Relaxed structures: P21/c Ag2SiS3(10-1) on I41/amd HfSiO4(100)

1 cell of Ag2SiS3(10-1) on 2 of HfSiO4(100), with [010] along [010]; the film is strained by +3.4% and −0.8% in the plane and −1.1% along its normal. The learned potential PET-MAD placed the film on the substrate, for up to three pairs of terminations. DFT then relaxed up to 6 Å on each side of the interface, with the rest of the substrate held and the rest of the film rigid, and the same atoms of each slab alone.

The interface (24 Ag, 24 Hf, 96 O, 36 S and 36 Si atoms), relaxed in r2SCAN+rVV10:
216
Lattice="0 6.557 0 -11.925 0 0 0 0 56" pbc="T T F"
O -6.214 0.001 7.606
O -0.252 0.001 7.606
O -7.203 3.277 7.606
O -1.241 3.277 7.606
O -8.563 1.182 8.66
O -2.6 1.182 8.66
O -10.816 2.094 8.658
O -4.853 2.094 8.658
Si -5.999 3.277 8.663
Si -0.037 3.277 8.663
O -10.817 4.462 8.657
O -4.854 4.462 8.657
O -8.564 5.371 8.658
O -2.601 5.371 8.658
Si -7.418 6.555 8.663
Si -1.455 6.555 8.663
Hf -8.875 3.277 8.84
Hf -2.912 3.277 8.84
Hf -10.506 6.556 8.84
Hf -4.543 6.556 8.84
O -6.978 3.279 10.012
O -1.015 3.279 10.012
O -6.438 6.555 10.011
O -0.475 6.555 10.011
O -9.338 3.279 10.859
O -3.375 3.279 10.859
O -10.043 6.555 10.86
O -4.08 6.555 10.86
Hf -5.984 0 12.063
Hf -0.022 0 12.063
O -7.882 1.214 12.075
O -1.919 1.214 12.075
O -11.498 2.063 12.075
O -5.535 2.063 12.075
Si -10.425 3.277 12.072
Hf -7.432 3.279 12.063
Si -4.463 3.277 12.072
Hf -1.469 3.279 12.063
O -11.497 4.492 12.076
O -5.534 4.492 12.076
O -7.881 5.342 12.075
O -1.919 5.342 12.075
Si -8.953 6.556 12.071
Si -2.991 6.556 12.071
O -10.021 0 13.286
O -4.058 0 13.286
O -9.358 3.279 13.286
O -3.395 3.279 13.286
O -6.376 0 14.138
O -0.414 0 14.138
O -7.039 3.279 14.138
O -1.077 3.279 14.138
Hf -10.434 0 15.352
Si -7.453 0 15.352
Hf -4.472 0 15.352
Si -1.491 0 15.352
O -8.53 1.213 15.352
O -2.567 1.213 15.352
O -10.848 2.065 15.352
O -4.886 2.065 15.352
Hf -8.944 3.279 15.352
Si -5.963 3.279 15.352
Hf -2.981 3.279 15.352
Si 0 3.279 15.352
O -10.848 4.492 15.352
O -4.886 4.492 15.352
O -8.53 5.344 15.352
O -2.567 5.344 15.352
O -6.376 0 16.565
O -0.414 0 16.565
O -7.039 3.279 16.565
O -1.077 3.279 16.565
O -10.021 0 17.417
O -4.058 0 17.417
O -9.358 3.279 17.417
O -3.395 3.279 17.417
Si -8.944 0 18.63
Hf -5.963 0 18.63
Si -2.981 0 18.63
Hf 0 0 18.63
O -7.867 1.213 18.63
O -1.904 1.213 18.63
O -11.511 2.065 18.63
O -5.549 2.065 18.63
Si -10.434 3.279 18.63
Hf -7.453 3.279 18.63
Si -4.472 3.279 18.63
Hf -1.491 3.279 18.63
O -11.511 4.492 18.63
O -5.549 4.492 18.63
O -7.867 5.344 18.63
O -1.904 5.344 18.63
O -10.021 0 19.843
O -4.058 0 19.843
O -9.358 3.279 19.843
O -3.395 3.279 19.843
O -6.376 0 20.695
O -0.414 0 20.695
O -7.039 3.279 20.695
O -1.077 3.279 20.695
Hf -10.424 0 21.926
Hf -4.449 0.002 21.904
O -8.515 1.211 21.918
O -2.557 1.211 21.902
O -10.858 2.062 21.899
O -4.894 2.063 21.897
Hf -8.958 3.275 21.904
Si -5.958 3.281 21.897
Hf -2.994 3.275 21.92
Si -0.009 3.275 21.911
O -10.861 4.493 21.917
O -4.891 4.497 21.903
O -8.518 5.342 21.931
O -2.551 5.339 21.917
Si -7.44 6.555 21.913
Si -1.479 6.556 21.917
O -6.346 0.004 23.12
O -0.396 0.013 23.134
O -7.036 3.284 23.117
O -1.1 3.25 23.121
O -9.38 3.222 23.942
O -9.979 0.032 24.012
O -4.017 0.03 23.959
O -3.451 3.266 23.973
Hf -5.857 0.015 25.147
Hf -7.463 3.299 25.12
O -11.473 4.486 25.139
Si -8.889 0.044 25.218
Hf -1.53 3.286 25.156
O -1.898 5.362 25.173
Hf -0.028 6.543 25.215
Si -3.016 0.001 25.282
O -7.771 1.214 25.259
O -1.879 1.184 25.281
O -11.536 2.097 25.349
Si -10.382 3.274 25.257
Si -4.405 3.293 25.329
O -5.562 4.473 25.317
O -7.818 5.385 25.251
O -5.554 2.114 25.353
O -9.173 3.301 26.328
O -10.025 0.17 26.397
O -3.191 3.306 26.377
O -4.197 6.547 26.362
S -0.285 5.71 27.819
Si -10.301 0.044 28.075
S -10.905 1.998 28.799
S -8.479 6.024 28.841
Ag -9.303 3.788 28.975
Ag -0.953 5.301 30.208
Si -11.143 1.819 31.007
S -1.069 2.895 31.116
Ag -3.31 1.874 31.549
Ag -9.024 5.327 31.503
S -3.283 5.919 31.542
S -9.436 2.798 31.85
S -6.713 6.38 31.75
S -11.306 6.471 31.791
S -5.344 3.117 32.321
Si -5.102 5.3 32.44
Ag -0.7 4.035 33.167
Ag -8.086 1.158 33.417
Ag -2.451 0.381 33.735
Ag -9.837 3.445 34.291
Si -5.156 3.141 34.513
S -4.85 5.293 34.637
S -9.338 5.836 34.84
S -0.96 5.452 35.057
S -3.409 2.185 35.172
S -6.961 2.536 35.398
S -11.428 2.016 35.6
Si -11.154 6.421 35.721
Ag -6.465 0.137 35.946
Ag -2.224 3.934 36.721
Ag -8.244 4.384 36.776
Ag -3.993 1.628 37.55
Si -11.242 1.893 37.766
S -10.963 6.299 37.889
S -3.513 5.782 38.088
S -7.06 6.133 38.318
S -9.509 2.861 38.432
S -1.132 2.477 38.651
S -5.617 3.024 38.852
Si -5.315 5.174 38.978
Ag -0.63 4.867 39.2
Ag -2.425 0.656 40.035
Ag -8.335 1.101 39.963
Ag -10.125 3.445 40.799
Si -5.444 3.141 41.021
S -5.138 5.293 41.145
S -9.626 5.836 41.348
S -1.248 5.452 41.565
S -3.696 2.185 41.68
S -7.248 2.536 41.906
S -11.716 2.016 42.108
Si -11.442 6.421 42.229
Ag -6.753 0.137 42.454
Ag -2.365 3.731 43.09
Ag -8.597 4.345 43.265
Ag -4.473 1.388 43.855
Si -11.457 1.989 44.296
S -11.23 6.373 44.425
S -3.727 5.682 44.609
S -7.203 5.964 44.845
S -9.83 3.018 45.024
S -1.317 2.613 45.235
Ag -1.3 5.163 45.255
S -5.784 2.87 45.361
Si -5.477 4.982 45.583
Ag -8.204 1.38 46.005
Ag -2.978 1.029 46.273
Si -5.698 2.807 47.589
S -5.209 4.948 47.724
Ag -6.698 0.194 48.248
S -4.139 1.699 48.339
S -7.621 2.413 48.338

The strained slab of P21/c Ag2SiS3(10-1) alone (24 Ag, 36 S and 12 Si atoms), relaxed in r2SCAN+rVV10:
72
Lattice="0 6.557 0 -11.925 0 0 0 0 33.6" pbc="T T F"
S -0.551 5.001 6.836
S -8.972 5.704 6.832
Ag -9.847 3.459 6.912
S -11.368 1.687 7.457
Si -10.899 6.085 7.58
Ag -1.661 4.247 8.897
Ag -8.349 4.666 9.15
Si -11.084 1.716 9.597
S -10.77 6.153 9.812
Ag -3.357 1.897 9.924
S -3.304 5.897 9.94
S -6.732 6.303 10.149
S -9.358 2.702 10.333
S -0.924 2.401 10.573
S -5.357 3.096 10.749
Si -5.098 5.276 10.874
Ag -0.198 4.699 11.281
Ag -7.991 1.075 11.893
Ag -2.284 0.448 12.086
Ag -9.821 3.443 12.722
Si -5.14 3.139 12.944
S -4.834 5.291 13.068
S -9.322 5.834 13.271
S -0.944 5.45 13.488
S -3.392 2.183 13.603
S -6.944 2.534 13.829
S -11.412 2.014 14.032
Si -11.138 6.42 14.153
Ag -6.449 0.135 14.377
Ag -2.208 3.932 15.153
Ag -8.228 4.382 15.207
Ag -3.977 1.626 15.981
Si -11.226 1.891 16.197
S -10.947 6.297 16.32
S -3.497 5.78 16.519
S -7.044 6.132 16.749
S -9.493 2.859 16.863
S -1.116 2.475 17.082
S -5.601 3.022 17.283
Si -5.299 5.172 17.409
Ag -0.614 4.865 17.631
Ag -8.319 1.099 18.394
Ag -2.409 0.654 18.466
Ag -10.109 3.443 19.23
Si -5.428 3.139 19.452
S -5.122 5.291 19.576
S -9.61 5.834 19.779
S -1.232 5.45 19.996
S -3.68 2.183 20.111
S -7.232 2.534 20.337
S -11.7 2.014 20.54
Si -11.426 6.42 20.661
Ag -6.737 0.135 20.885
Ag -2.349 3.729 21.521
Ag -8.581 4.343 21.696
Ag -4.457 1.386 22.287
Si -11.441 1.988 22.727
S -11.214 6.371 22.856
S -3.711 5.68 23.04
S -7.187 5.962 23.276
S -9.814 3.016 23.455
S -1.301 2.611 23.666
Ag -1.284 5.161 23.687
S -5.767 2.868 23.792
Si -5.461 4.981 24.014
Ag -8.188 1.378 24.436
Ag -2.962 1.027 24.704
Si -5.682 2.805 26.02
S -5.193 4.946 26.155
Ag -6.682 0.192 26.679
S -4.123 1.697 26.771
S -7.605 2.411 26.769
